Relaxed structures: Fm-3m Pt(100) on P4/nmm BiOCl(001)

2 cells of Pt(100) on 1 of BiOCl(001), with [010] along [100]; the film is strained by −1.1% and −1.1% in the plane and +1.8% along its normal. The learned potential PET-MAD placed the film on the substrate, for up to three pairs of terminations. DFT then relaxed up to 6 Å on each side of the interface, with the rest of the substrate held and the rest of the film rigid, and the same atoms of each slab alone.

The interface (Bi6Cl6O6Pt12), relaxed in r2SCAN+rVV10:
30
Lattice="3.8929 0 0 0 3.8929 0 0 0 46.08" pbc="T T F"
Cl 1.946 0.005 6.99
Bi 3.888 1.946 8.366
O 3.892 0.004 9.62
O 1.945 1.949 9.618
Bi 1.944 0.005 10.868
Cl 0 1.946 12.208
Cl 1.946 0 14.383
Bi 0 1.946 15.713
O 0 0 16.971
O 1.946 1.946 16.971
Bi 1.946 0 18.23
Cl 0 1.946 19.56
Cl 1.946 0 21.735
Bi 0.026 1.948 23.061
O 0.026 0.002 24.32
O 1.971 1.95 24.32
Bi 1.972 0.003 25.573
Cl 0.045 1.951 26.818
Pt 0.204 1.961 29.182
Pt 2.131 0.014 29.315
Pt 0.18 0.013 31.217
Pt 2.123 1.96 31.215
Pt 2.124 0.013 33.173
Pt 0.176 1.959 33.206
Pt 0.178 0.013 35.159
Pt 2.124 1.959 35.159
Pt 2.124 0.012 37.153
Pt 0.177 1.958 37.153
Pt 0.176 0.012 39.096
Pt 2.123 1.958 39.096

The strained slab of Fm-3m Pt(100) alone (Pt12), relaxed in r2SCAN+rVV10:
12
Lattice="3.8929 0 0 0 3.8929 0 0 0 23.04" pbc="T T F"
Pt 2.211 0.023 6.629
Pt 0.264 1.97 6.629
Pt 0.265 0.022 8.56
Pt 2.211 1.968 8.56
Pt 2.212 0.021 10.534
Pt 0.266 1.967 10.534
Pt 0.267 0.02 12.513
Pt 2.213 1.966 12.513
Pt 2.213 0.019 14.506
Pt 0.266 1.965 14.506
Pt 0.265 0.019 16.45
Pt 2.212 1.965 16.45
